Relaxed point defects in Sn3SiO5 (Cc)

Each is one defect in a periodic cell, named by the atoms that it adds and removes. Nearby atoms may have rearranged, and its site needn't be the most stable one. Unless it was free, the lattice is the bulk crystal's, which may come from another functional.

Si in place of one O atom (O39Si9Sn24, charge -2), loosely relaxed in r2SCAN:
72
Lattice="-7.7014 -7.6602 0.002 7.7014 -7.6602 -0.002 7.6622 0 9.9727" pbc="T T T"
Sn -4.002 -11.257 0.017
Si -0.481 -3.313 0.244
Si -0.536 -11.068 0.253
Si 3.328 -7.179 0.297
Si -4.245 -7.141 0.333
O 3.089 -5.579 0.632
O -1.875 -11.945 0.689
O -0.762 -1.757 0.745
O 0.857 -11.697 0.789
O -4.41 -5.583 0.849
O -1.809 -4.149 0.81
O -0.737 -9.569 0.908
O 1.99 -7.959 0.89
O -2.845 -7.733 0.909
O 0.894 -3.87 0.887
O -5.525 -7.985 0.955
O 4.739 -7.622 0.966
O 3.664 -10.191 1.59
O -0.255 -6.448 1.625
O 7.443 -6.528 1.664
O 3.803 -2.676 2.04
Sn 1.33 -12.928 2.421
Sn 5.291 -9.072 2.406
Sn 5.649 -5.62 2.383
Sn 1.411 -5.303 2.359
Sn 1.918 -9.372 2.496
Sn -2.325 -9.03 2.545
Sn -1.971 -5.555 2.484
Sn 2.015 -1.703 2.601
O -0.503 -12.076 3.544
O 3.304 -8.04 3.529
O -0.412 -4.507 3.624
O -4.304 -8.121 3.679
Sn 3.849 -11.442 4.829
Sn 7.73 -7.754 4.972
Sn -0.021 -7.646 4.98
Sn 3.773 -3.997 5.008
Si 3.313 -8.012 5.163
Si 7.205 -4.356 5.186
Si 7.246 -12 5.255
Si 11.098 -8.191 5.306
O 6.011 -10.976 5.605
O 3.008 -9.555 5.623
O 5.873 -3.506 5.701
O 0.872 -11.402 5.759
O 4.724 -7.503 5.757
O 2.046 -7.126 5.781
O 7.007 -5.897 5.756
O 3.151 -2.095 5.783
O -2.882 -7.687 5.884
O 9.782 -7.353 5.866
O -0.723 -5.843 5.905
O 0.955 -3.797 5.855
O -0.147 -8.875 6.631
O 7.51 -8.858 6.702
O 3.732 -5.013 6.845
Si 3.802 -12.171 7.275
Sn 1.55 -10.13 7.287
Sn 9.085 -10.08 7.414
Sn 5.33 -6.35 7.406
Sn 5.812 -2.12 7.422
Sn 5.645 -9.852 7.47
Sn 5.379 -14.195 7.594
Sn 1.946 -5.887 7.571
Sn 9.511 -6.157 7.697
O 7.146 -10.944 8.59
O 7.216 -3.333 8.586
O 11.034 -7.394 8.658
O 3.379 -7.133 8.666
Sn 11.508 -11.413 9.895
Sn 7.439 -7.665 9.902
Sn 0.043 -7.627 9.882

Si in place of one O atom (O39Si9Sn24, charge -4), loosely relaxed in r2SCAN:
72
Lattice="-7.7014 -7.6602 0.002 7.7014 -7.6602 -0.002 7.6622 0 9.9727" pbc="T T T"
Si 3.323 -7.121 0.204
Si -0.492 -11.054 0.288
Si -0.503 -3.308 0.33
Si -4.267 -7.13 0.39
O 3.119 -5.505 0.522
O -1.861 -11.909 0.679
O -0.744 -9.519 0.833
O 1.959 -7.862 0.768
O -0.75 -1.766 0.847
O -5.556 -8.01 0.939
O 4.699 -7.549 0.947
O -4.429 -5.585 0.947
O -1.802 -4.166 0.932
O 0.898 -3.853 0.932
O 0.862 -11.618 0.994
O -2.872 -7.735 0.95
O 3.591 -10.078 1.457
O 7.349 -6.506 1.563
O -0.235 -6.41 1.681
O 3.749 -2.662 1.866
Sn 5.586 -5.718 2.303
Sn 1.485 -5.338 2.334
Sn 1.803 -9.477 2.444
Sn -2.327 -9.072 2.493
Sn 1.319 -13.003 2.61
Sn 5.166 -9.072 2.58
Sn 1.99 -1.722 2.566
Sn -1.906 -5.475 2.695
O 3.272 -8.072 3.524
O 7.226 -4.442 3.616
O -4.247 -8.21 3.659
O -0.222 -4.53 3.709
Sn 3.567 -11.385 4.375
Sn 7.793 -7.794 4.941
Sn -0.117 -7.683 4.962
Sn 3.653 -3.985 5.041
Si 3.167 -8.048 5.158
Si 7.107 -4.445 5.249
Si 11.151 -8.152 5.285
Si -0.232 -4.349 5.342
O 2.625 -9.549 5.495
O 6.428 -10.871 5.734
O 1.961 -7.06 5.728
O 6.848 -6.015 5.704
O 5.802 -3.551 5.747
O -2.807 -7.665 5.833
O 4.578 -7.69 5.847
O 9.871 -7.236 5.775
O 1.25 -3.934 5.938
O 3.157 -2.021 5.851
O -0.594 -5.837 5.978
O 8.436 -3.932 5.987
O -0.177 -8.941 6.605
O 7.748 -8.778 6.761
O 3.712 -5.085 6.812
Si 3.876 -12.092 6.886
Sn 1.554 -10.148 7.278
Sn 5.741 -9.924 7.443
Sn 5.26 -6.468 7.426
Sn 5.388 -14.092 7.533
Sn 9.23 -10.02 7.5
Sn 5.799 -2.15 7.458
Sn 9.558 -5.991 7.569
Sn 1.896 -5.861 7.56
O 7.276 -11.004 8.625
O 11.074 -7.306 8.559
O 3.367 -7.103 8.723
O 7.13 -3.347 8.675
Sn 3.756 -11.233 9.888
Sn -0.038 -7.673 9.88
Sn 7.506 -7.569 9.905
Sn 3.85 -3.807 9.941

Si in place of one O atom (O39Si9Sn24, charge +3, atomic moments summing to 0.6 μB), loosely relaxed in r2SCAN:
72
Lattice="-7.7014 -7.6602 0.002 7.7014 -7.6602 -0.002 7.6622 0 9.9727" pbc="T T T"
Sn 3.934 -11.205 0.211
Si -0.649 -10.95 0.162
Si 3.428 -7.298 0.237
Sn 3.649 -3.876 0.189
Si -0.226 -3.309 0.24
Si -4.276 -7.016 0.371
O -1.951 -11.818 0.742
O 0.746 -11.533 0.733
O -0.852 -9.401 0.704
O -1.606 -4.117 0.744
O 2.075 -8.084 0.797
O 4.753 -8.048 0.773
O -4.488 -5.437 0.819
O 1.173 -4.013 0.769
O 3.356 -5.764 0.851
O -0.345 -1.793 0.866
O -5.584 -7.848 0.961
O -2.872 -7.523 1.02
O -0.178 -6.528 1.689
O 7.509 -6.431 1.689
O 3.653 -2.553 1.674
Sn 1.288 -12.736 2.32
O 3.74 -10.46 2.297
Sn -2.389 -9.032 2.443
Sn -1.892 -5.54 2.378
Sn 5.711 -5.593 2.453
Sn 1.456 -5.355 2.506
Sn 1.883 -9.24 2.595
Sn 5.338 -8.917 2.574
Sn 1.896 -1.663 2.574
O 3.446 -7.983 3.585
O -0.292 -4.519 3.553
O 7.125 -4.395 3.567
O 3.359 -0.549 3.714
Sn 3.537 -11.713 4.373
Sn 7.676 -7.795 4.952
Sn -0.021 -7.641 4.958
Sn 3.791 -3.867 5.05
Si 7.282 -11.981 5.173
Si 3.299 -8.235 5.202
Si 7.108 -4.432 5.213
O 2.838 -9.819 5.267
Si 11.085 -8.144 5.349
O 5.941 -11.056 5.407
O 6.794 -5.992 5.682
O 0.831 -11.635 5.817
O 2.065 -7.339 5.834
O 0.924 -3.658 5.803
O 5.864 -3.52 5.807
O 4.697 -15.013 5.872
O 9.696 -7.354 5.891
O -0.656 -5.808 5.886
O 3.311 -2.012 5.968
O 4.68 -8.056 6.087
O -0.167 -8.924 6.581
O 3.746 -5.129 6.74
O 7.315 -8.838 6.758
Sn 5.608 -9.927 7.085
Sn 1.416 -10.186 7.155
Sn 5.449 -13.989 7.514
Sn 8.986 -10.122 7.487
Sn 5.297 -6.374 7.463
Sn 1.96 -5.944 7.532
Sn 5.809 -2.118 7.486
Si 3.693 -11.658 7.624
Sn 9.441 -6.136 7.621
O 6.993 -10.902 8.486
O 11.03 -7.193 8.58
O 7.44 -3.222 8.562
O 3.387 -7.099 8.705
Sn 7.662 -7.619 9.921
Sn 0.086 -7.615 9.953

Si in place of one O atom (O39Si9Sn24, charge +1, atomic moments summing to 0.6 μB), loosely relaxed in r2SCAN:
72
Lattice="-7.7014 -7.6602 0.002 7.7014 -7.6602 -0.002 7.6622 0 9.9727" pbc="T T T"
Sn 3.874 -11.377 0
Sn 3.871 -4.001 0.126
Si 3.318 -7.378 0.237
Si -4.295 -7.16 0.231
Si -0.531 -11.051 0.267
Si -0.357 -3.314 0.281
O -1.836 -11.988 0.77
O 0.872 -11.592 0.85
O 1.942 -8.121 0.777
O -5.599 -8.031 0.789
O 4.707 -8.004 0.77
O 3.203 -5.809 0.769
O -4.527 -5.606 0.754
O -1.717 -4.109 0.828
O 1.023 -3.987 0.828
O -0.813 -9.545 0.875
O -2.903 -7.722 0.858
O -0.475 -1.783 0.88
O 3.682 -2.69 1.614
O -0.25 -6.501 1.71
O 7.611 -6.508 1.723
O 3.57 -10.399 1.82
Sn 1.507 -12.882 2.393
Sn -2.426 -9.083 2.431
Sn 1.41 -5.346 2.439
Sn 1.875 -1.779 2.45
Sn 1.791 -9.41 2.483
Sn 5.157 -9.092 2.477
Sn 5.844 -5.719 2.544
Sn -1.956 -5.516 2.498
O 3.284 -8.049 3.444
O 7.145 -4.422 3.599
O 3.309 -0.561 3.6
O -0.406 -4.506 3.671
Sn 3.935 -11.294 5.007
Sn 7.755 -7.724 4.968
Sn -0.128 -7.628 4.979
Sn 3.816 -3.882 5.028
Si 3.275 -7.916 5.082
Si 11.058 -8.113 5.23
Si 7.235 -4.362 5.235
Si 7.276 -11.992 5.302
O 3.029 -9.458 5.621
O 1.961 -7.07 5.643
O 0.908 -11.335 5.723
O 6.055 -10.952 5.702
O 4.662 -7.329 5.656
O -2.968 -7.445 5.769
O 9.768 -7.226 5.789
O 7.149 -5.897 5.826
O 5.911 -3.543 5.835
O 3.18 -1.983 5.85
O 1.012 -3.82 5.871
O -0.734 -5.818 5.977
O -0.115 -8.833 6.684
O 7.668 -8.833 6.727
O 3.621 -4.917 6.817
Sn 1.521 -10.069 7.225
Sn 9.238 -10.105 7.421
Sn 5.191 -6.289 7.404
Si 3.588 -11.98 7.55
Sn 5.854 -9.684 7.478
Sn 1.833 -5.852 7.473
Sn 5.859 -2.137 7.498
Sn 5.27 -14.177 7.556
Sn 9.347 -6.213 7.695
O 7.111 -10.972 8.609
O 10.969 -7.396 8.57
O 3.35 -7.14 8.564
O 7.321 -3.244 8.609
Sn 7.41 -7.641 9.937
Sn 0.015 -7.62 9.951

Si in place of one O atom (O39Si9Sn24, charge -1, atomic moments summing to 0.6 μB), loosely relaxed in r2SCAN:
72
Lattice="-7.7014 -7.6602 0.002 7.7014 -7.6602 -0.002 7.6622 0 9.9727" pbc="T T T"
Sn 3.764 -3.736 0.056
Si -0.545 -11.079 0.242
Si -0.452 -3.323 0.246
Si -4.245 -7.153 0.31
Si 3.338 -7.23 0.296
O -1.873 -11.979 0.7
O 3.122 -5.637 0.688
O 0.846 -11.701 0.782
O -4.419 -5.6 0.837
O -1.784 -4.157 0.804
O -0.707 -1.775 0.781
O -0.762 -9.587 0.907
O -5.536 -8.004 0.913
O 1.991 -8.008 0.862
O -2.847 -7.751 0.889
O 4.753 -7.702 0.93
O 0.931 -3.898 0.862
O -0.254 -6.467 1.643
O 3.669 -10.254 1.661
O 7.49 -6.542 1.692
O 3.762 -2.685 1.886
Sn 1.36 -12.898 2.428
Sn 5.3 -9.09 2.408
Sn 5.707 -5.664 2.432
Sn 1.401 -5.309 2.385
Sn 1.916 -9.371 2.496
Sn -2.338 -9.068 2.502
Sn -1.968 -5.551 2.492
Sn 1.975 -1.725 2.562
O -0.518 -12.075 3.547
O 3.296 -8.02 3.505
O -0.411 -4.489 3.618
O -4.333 -8.175 3.669
Sn 3.84 -11.384 4.904
Sn 7.735 -7.731 4.974
Sn -0.066 -7.619 4.977
Sn 3.783 -3.937 5.02
Si 3.302 -7.983 5.14
Si 7.254 -11.982 5.249
Si 7.205 -4.352 5.189
Si 11.087 -8.152 5.301
O 6.015 -10.959 5.608
O 2.996 -9.528 5.604
O 4.709 -7.478 5.747
O 2.019 -7.113 5.743
O 5.88 -3.505 5.732
O 0.874 -11.392 5.754
O 9.769 -7.301 5.848
O 7.015 -5.891 5.764
O 0.969 -3.775 5.836
O 3.168 -2.044 5.835
O -2.923 -7.561 5.868
O -0.722 -5.814 5.924
O -0.16 -8.86 6.626
O 7.546 -8.845 6.702
O 3.705 -4.992 6.819
Sn 1.524 -10.094 7.269
Si 3.758 -12.152 7.372
Sn 9.119 -10.094 7.419
Sn 5.717 -9.795 7.433
Sn 5.303 -6.323 7.398
Sn 5.813 -2.121 7.446
Sn 1.925 -5.888 7.544
Sn 5.396 -14.2 7.633
Sn 9.435 -6.188 7.721
O 7.126 -10.954 8.581
O 11.019 -7.381 8.646
O 3.37 -7.134 8.644
O 7.24 -3.308 8.584
Sn 11.513 -11.416 9.921
Sn 7.431 -7.666 9.906
Sn 0.053 -7.636 9.911

Si in place of one O atom (O39Si9Sn24, charge -3, atomic moments summing to 0.5 μB), loosely relaxed in r2SCAN:
72
Lattice="-7.7014 -7.6602 0.002 7.7014 -7.6602 -0.002 7.6622 0 9.9727" pbc="T T T"
Si 3.331 -7.133 0.227
Si -0.486 -11.049 0.265
Si -0.496 -3.299 0.31
Si -4.256 -7.134 0.383
O 3.114 -5.521 0.532
O -1.852 -11.899 0.679
O -0.706 -9.52 0.836
O 1.976 -7.889 0.807
O -0.759 -1.748 0.809
O 0.872 -11.65 0.923
O -2.853 -7.724 0.948
O -4.423 -5.584 0.928
O -1.797 -4.146 0.921
O 0.901 -3.838 0.923
O -5.547 -7.994 0.959
O 4.713 -7.568 0.957
O 3.617 -10.11 1.497
O 7.372 -6.511 1.629
O -0.238 -6.424 1.672
O 3.764 -2.677 1.908
Sn 5.614 -5.616 2.34
Sn 1.468 -5.312 2.337
Sn 1.847 -9.385 2.425
Sn 1.311 -12.981 2.526
Sn -2.33 -9.08 2.496
Sn 5.199 -9.039 2.476
Sn -1.905 -5.505 2.634
Sn 2.007 -1.727 2.577
O 3.273 -8.045 3.516
O 7.208 -4.43 3.592
O -4.245 -8.195 3.661
O -0.256 -4.533 3.692
Sn 3.515 -11.43 4.51
Sn 7.798 -7.799 4.971
Sn -0.101 -7.682 4.985
Sn 3.663 -3.993 5.043
Si 3.188 -8.045 5.152
Si 7.125 -4.433 5.234
Si 11.145 -8.164 5.289
Si -0.278 -4.351 5.327
O 2.673 -9.559 5.502
O 6.341 -10.896 5.702
O 1.969 -7.079 5.736
O 6.878 -6 5.702
O 5.815 -3.551 5.738
O -2.817 -7.675 5.844
O 4.598 -7.671 5.833
O 9.855 -7.258 5.787
O 3.154 -2.039 5.839
O 1.196 -3.919 5.925
O 8.468 -3.898 5.931
O -0.621 -5.843 5.969
O -0.178 -8.931 6.632
O 7.705 -8.803 6.769
O 3.707 -5.076 6.825
Si 3.865 -12.117 7.001
Sn 1.531 -10.142 7.289
Sn 5.737 -9.913 7.433
Sn 5.259 -6.453 7.42
Sn 5.786 -2.157 7.45
Sn 9.204 -10.054 7.489
Sn 5.399 -14.133 7.553
Sn 9.546 -6.04 7.605
Sn 1.893 -5.87 7.557
O 7.256 -10.997 8.603
O 11.061 -7.339 8.586
O 3.372 -7.11 8.717
O 7.156 -3.342 8.655
Sn 3.721 -11.224 9.893
Sn -0.012 -7.636 9.892
Sn 7.474 -7.581 9.891
Sn 3.843 -3.797 9.936

Si in place of one Sn atom (O40Si9Sn23, charge +2), loosely relaxed in r2SCAN:
72
Lattice="-7.7014 -7.6602 0.002 7.7014 -7.6602 -0.002 7.6622 0 9.9727" pbc="T T T"
Sn 0.016 -7.589 0.047
Si -0.432 -3.391 0.094
Si -0.677 -10.962 0.217
Si 3.438 -7.123 0.349
O -1.997 -11.85 0.624
O -1.804 -4.219 0.551
O -0.725 -1.844 0.656
O -0.855 -9.423 0.761
Si -4.701 -6.904 0.829
O 0.908 -3.988 0.794
O -5.789 -8.149 0.885
O 2.125 -7.93 0.942
O 3.386 -5.569 0.933
O 0.619 -11.652 0.969
O 4.879 -7.58 1.027
O -3.222 -7.379 1.297
O 3.846 -10.189 1.59
O 7.425 -6.412 1.589
O 3.67 -2.587 1.73
O -0.358 -6.469 1.766
O 2.319 -13.427 1.868
Si 0.784 -12.896 2.031
Sn 5.325 -5.692 2.17
Sn 5.49 -9.158 2.427
Sn -2.113 -5.458 2.399
Sn -2.499 -8.985 2.519
Sn 1.22 -5.21 2.523
Sn 2.101 -9.384 2.551
Sn 1.877 -1.869 2.583
O 0.326 -12.382 3.525
O -0.528 -4.284 3.532
O 3.49 -8.181 3.659
O 3.312 -0.673 3.721
Sn 3.537 -11.64 4.95
Sn 0.174 -7.601 4.929
Sn 4.001 -4.058 4.885
Sn 7.785 -7.908 4.994
Si 7.553 -4.456 5.1
Si 7.131 -11.888 5.176
Si 3.47 -8.172 5.295
Si 3.467 -0.685 5.349
O 6.185 -3.56 5.37
O 8.472 -11.176 5.729
O 5.759 -11.114 5.689
O 7.163 -5.949 5.704
O -0.691 -5.793 5.723
O 1.146 -11.48 5.849
O 3.215 -9.713 5.826
O 3.579 -2.252 5.841
O -2.851 -7.686 5.907
O 4.906 -7.702 5.906
O 2.213 -7.272 5.904
O 9.811 -7.627 5.979
O -0.176 -8.861 6.546
O 3.668 -12.786 6.694
O 7.36 -8.8 6.821
O 3.996 -5.035 6.755
Sn 5.757 -2.16 7.148
Sn 5.394 -13.873 7.345
Sn 5.631 -6.276 7.33
Sn 1.425 -10.003 7.418
Sn 5.535 -9.759 7.36
Sn 8.907 -10.135 7.485
Sn 9.685 -6.082 7.541
Sn 2.1 -5.693 7.505
O 7.332 -3.354 8.44
O 7.171 -10.953 8.57
O 11.128 -7.165 8.709
O 3.079 -6.232 9.333
Sn 11.642 -11.176 9.739
Sn -0.006 -7.69 9.826
Sn 11.273 -3.657 9.917

Sn in place of one O atom (O39Si8Sn25, charge +2), loosely relaxed in r2SCAN:
72
Lattice="-7.7014 -7.6602 0.002 7.7014 -7.6602 -0.002 7.6622 0 9.9727" pbc="T T T"
Sn -0.358 -7.509 0.149
Si -0.396 -3.346 0.24
Si -0.468 -10.932 0.319
Si -4.182 -7.119 0.282
Si 3.291 -7.071 0.319
Sn 3.875 -3.803 0.284
O 4.657 -7.867 0.643
O -0.496 -1.781 0.748
O -1.761 -11.873 0.795
O 0.96 -11.481 0.85
O -5.444 -8.039 0.841
O -4.508 -5.574 0.784
O -1.779 -4.086 0.803
O 0.946 -4.039 0.842
O 1.941 -7.869 0.871
O -2.769 -7.625 0.919
O -0.733 -9.436 0.975
O 3.365 -5.61 1.094
O 7.666 -6.496 1.522
O 3.628 -10.309 1.738
O -0.384 -6.431 1.902
O 3.814 -2.582 1.874
Sn 1.499 -12.911 2.265
Sn 5.243 -8.991 2.321
Sn 1.901 -9.321 2.448
Sn 5.884 -5.733 2.406
Sn 1.975 -1.695 2.545
Sn -2.344 -8.936 2.604
Sn -2.059 -5.322 2.608
Sn 1.311 -5.258 2.554
O -0.517 -12.05 3.482
O 3.394 -8.114 3.546
O -4.359 -8.128 3.654
O -0.449 -4.393 3.735
Sn 2.948 -11.572 4.831
Sn 7.591 -7.873 4.892
Sn 0.135 -7.718 4.869
Sn 3.811 -3.908 4.972
Si 7.239 -4.391 5.106
Si 3.364 -8.097 5.181
Si 11.045 -8.114 5.3
Si 7.245 -12.009 5.376
O 0.929 -11.375 5.654
O 2.932 -9.616 5.665
O 7.186 -5.94 5.665
O 5.938 -3.595 5.737
O 4.776 -7.647 5.84
O 9.617 -7.43 5.82
O 2.099 -7.173 5.758
O 3.349 -2.02 5.821
O 4.608 -14.944 5.86
O 5.961 -11.159 5.873
O -0.582 -5.94 5.922
O 0.968 -3.784 5.957
O -0.187 -8.903 6.559
O 7.441 -8.783 6.772
O 3.701 -4.996 6.753
Sn 1.437 -9.987 7.397
Sn 5.706 -9.803 7.408
Sn 5.238 -6.302 7.427
Sn 5.772 -2.257 7.425
Sn 5.814 -14.43 7.495
Sn 9.071 -10.041 7.495
Sn 1.918 -5.844 7.485
Sn 3.826 -12.444 7.603
Sn 8.884 -6.279 7.551
O 3.485 -7.092 8.616
O 7.269 -3.353 8.56
O 7.221 -10.804 8.658
O 10.781 -6.753 8.676
Sn 0.233 -7.719 9.836
Sn 11.519 -11.336 9.925

Sn in place of one O atom (O39Si8Sn25, charge +4), loosely relaxed in r2SCAN:
72
Lattice="-7.7014 -7.6602 0.002 7.7014 -7.6602 -0.002 7.6622 0 9.9727" pbc="T T T"
Sn 7.7 -7.622 0.057
Sn 3.835 -11.332 0.219
Si -0.566 -10.932 0.163
Si 3.465 -7.253 0.226
Sn 3.769 -3.77 0.165
Si -0.363 -3.319 0.323
Si -4.323 -7.08 0.4
O -1.873 -11.804 0.727
O -0.785 -9.384 0.694
O 0.817 -11.517 0.772
O 2.113 -8.052 0.796
O 4.795 -7.982 0.789
O 3.374 -5.699 0.777
O -1.712 -4.171 0.805
O 1.035 -3.994 0.823
O -5.646 -7.957 0.902
O -4.573 -5.53 0.93
O -2.913 -7.584 1.029
O -0.503 -1.804 0.963
O -0.154 -6.578 1.686
O 7.471 -6.427 1.744
O 3.695 -2.62 1.819
O 3.728 -10.496 2.25
Sn 1.222 -12.734 2.371
Sn -1.85 -5.621 2.397
Sn 1.484 -5.348 2.433
Sn -2.386 -9.022 2.488
Sn 5.652 -5.549 2.458
Sn 1.883 -9.212 2.579
Sn 5.373 -8.944 2.559
Sn 1.909 -1.701 2.575
O -0.261 -4.555 3.548
O 3.384 -8.036 3.629
O 7.079 -4.362 3.561
O -4.312 -8.168 3.664
Sn 3.634 -11.815 4.079
Sn 7.755 -7.643 4.916
Sn -0.031 -7.796 4.968
Sn 3.581 -3.99 4.977
Si 3.399 -8.335 5.241
Si -0.293 -4.377 5.172
Si 7.044 -4.304 5.21
O 3.296 -9.987 5.328
Si 11.112 -8.13 5.288
O 6.139 -11.104 5.561
O 0.657 -11.198 5.747
O 9.798 -7.258 5.836
O -0.572 -5.897 5.83
O 6.993 -5.857 5.785
O 1.117 -3.814 5.782
O 5.692 -3.526 5.763
O -2.898 -7.509 5.866
O 3.262 -2.009 5.886
O 4.78 -7.897 6.018
O 2.052 -7.68 5.968
O 7.591 -8.791 6.694
O 3.629 -5.181 6.715
O -0.481 -8.735 6.801
Sn 5.881 -9.798 7.108
Sn 3.499 -11.259 7.244
Sn 5.543 -13.91 7.326
Sn 9.172 -10.16 7.44
Sn 0.977 -10.045 7.383
Sn 5.384 -2.146 7.404
Sn 5.248 -6.328 7.465
Sn 1.91 -6.086 7.539
Sn 9.465 -6.179 7.639
O 7.13 -10.899 8.49
O 11.052 -7.212 8.559
O 7.252 -3.193 8.644
O 3.393 -7.093 8.733
Sn 7.709 -7.63 9.91

Sn in place of one O atom (O39Si8Sn25, charge -2), loosely relaxed in r2SCAN:
72
Lattice="-7.7014 -7.6602 0.002 7.7014 -7.6602 -0.002 7.6622 0 9.9727" pbc="T T T"
Sn -3.977 -11.23 0.091
Si -0.47 -3.314 0.243
Si -0.538 -11.064 0.272
Si 3.339 -7.159 0.329
Si -4.224 -7.136 0.347
O 3.13 -5.552 0.649
O -1.868 -11.959 0.702
O 0.862 -11.685 0.795
O -1.813 -4.128 0.804
O -0.731 -1.758 0.756
O 1.989 -7.885 0.936
O -2.825 -7.738 0.927
O -4.387 -5.582 0.871
O 0.892 -3.897 0.889
O -0.759 -9.58 0.955
O -5.491 -7.999 0.96
O 4.772 -7.583 0.972
O 3.661 -10.119 1.483
O -0.336 -6.452 1.602
O 7.496 -6.529 1.668
O 3.824 -2.691 2.098
Sn 1.377 -5.373 2.332
Sn 1.339 -12.891 2.442
Sn 5.29 -9.082 2.391
Sn 5.68 -5.669 2.38
Sn 1.936 -9.332 2.468
Sn -1.998 -5.507 2.497
Sn -2.311 -9.026 2.605
Sn 2.01 -1.706 2.61
O -0.492 -12.079 3.538
O 3.317 -7.989 3.508
O -0.398 -4.527 3.632
O -4.306 -8.118 3.685
Sn 3.939 -11.286 4.642
Sn 7.729 -7.758 4.955
Sn -0.017 -7.647 4.957
Sn 3.744 -4.055 4.984
Si 3.32 -7.974 5.142
Si 7.212 -4.355 5.18
Si 7.254 -12.029 5.265
Si 11.086 -8.225 5.31
O 6.053 -10.963 5.594
O 3.032 -9.52 5.588
O 0.832 -11.316 5.749
O 4.725 -7.441 5.736
O 5.841 -3.556 5.681
O 3.11 -2.138 5.732
O 2.041 -7.114 5.774
O 7.089 -5.898 5.767
O -2.887 -7.776 5.91
O 9.774 -7.398 5.883
O -0.73 -5.875 5.904
O 0.97 -3.859 5.884
O -0.211 -8.862 6.613
O 7.538 -8.868 6.688
O 3.699 -5.007 6.849
Sn 3.786 -12.186 7.214
Sn 1.513 -10.064 7.279
Sn 9.111 -10.096 7.402
Sn 5.299 -6.329 7.419
Sn 5.774 -2.18 7.408
Sn 5.68 -9.785 7.479
Sn 5.42 -14.351 7.65
Sn 1.921 -5.885 7.569
Sn 9.381 -6.302 7.755
O 7.149 -10.904 8.615
O 7.236 -3.325 8.583
O 11.031 -7.409 8.692
O 3.411 -7.108 8.68
Sn 7.225 -7.675 9.878
Sn 0.077 -7.64 9.885
Sn 3.801 -3.753 9.859

Sn in place of one O atom (O39Si8Sn25, charge -4), loosely relaxed in r2SCAN:
72
Lattice="-7.7014 -7.6602 0.002 7.7014 -7.6602 -0.002 7.6622 0 9.9727" pbc="T T T"
Si 3.3 -7.09 0.217
Si -0.499 -11.074 0.295
Si -0.506 -3.297 0.314
Si -4.219 -7.116 0.405
O 3.113 -5.473 0.522
O -1.87 -11.95 0.635
O 1.927 -7.802 0.786
O -0.72 -1.75 0.811
O -0.788 -9.553 0.868
O -1.821 -4.124 0.924
O 0.875 -3.875 0.927
O 0.857 -11.628 0.999
O -5.496 -8.007 0.954
O -2.82 -7.711 0.979
O 4.689 -7.49 0.951
O -4.389 -5.575 0.96
O 3.59 -10.002 1.379
O 7.366 -6.52 1.515
O -0.308 -6.402 1.695
O 3.801 -2.661 1.935
Sn 5.554 -5.824 2.239
Sn 1.435 -5.348 2.338
Sn 1.799 -9.421 2.387
Sn -2.284 -9.071 2.536
Sn 1.278 -13.012 2.616
Sn 5.163 -9.12 2.647
Sn 2.024 -1.696 2.582
Sn -1.946 -5.424 2.683
O 3.288 -8.049 3.519
O -0.431 -12.06 3.614
O -4.234 -8.174 3.663
O -0.246 -4.535 3.735
Sn 3.477 -11.339 4.21
Sn 7.808 -7.791 4.89
Sn -0.102 -7.664 4.969
Sn 3.654 -4.031 5.008
Si 3.156 -8.053 5.154
Si 7.12 -4.45 5.233
Si 11.144 -8.157 5.288
Si -0.234 -4.364 5.375
O 2.562 -9.542 5.458
O 1.967 -7.051 5.736
O 6.871 -6.03 5.669
O 5.792 -3.58 5.715
O 6.441 -10.876 5.779
O 9.87 -7.24 5.789
O 3.139 -2.043 5.805
O -2.813 -7.706 5.863
O 4.568 -7.724 5.857
O 1.264 -3.965 5.949
O -0.579 -5.855 6.014
O 8.415 -3.935 6.029
O -0.227 -8.948 6.589
O 7.802 -8.783 6.734
O 3.724 -5.1 6.8
Sn 3.941 -12.053 6.876
Sn 1.502 -10.098 7.281
Sn 5.267 -6.479 7.426
Sn 5.765 -2.212 7.436
Sn 9.283 -10.041 7.481
Sn 5.866 -9.791 7.467
Sn 5.422 -14.286 7.641
Sn 9.438 -6.069 7.608
Sn 1.909 -5.855 7.57
O 7.312 -10.966 8.64
O 11.053 -7.313 8.575
O 3.422 -7.092 8.738
O 7.129 -3.362 8.659
Sn 0.031 -7.697 9.843
Sn 3.76 -11.196 9.942
Sn 7.385 -7.565 9.911
Sn 3.83 -3.796 9.926
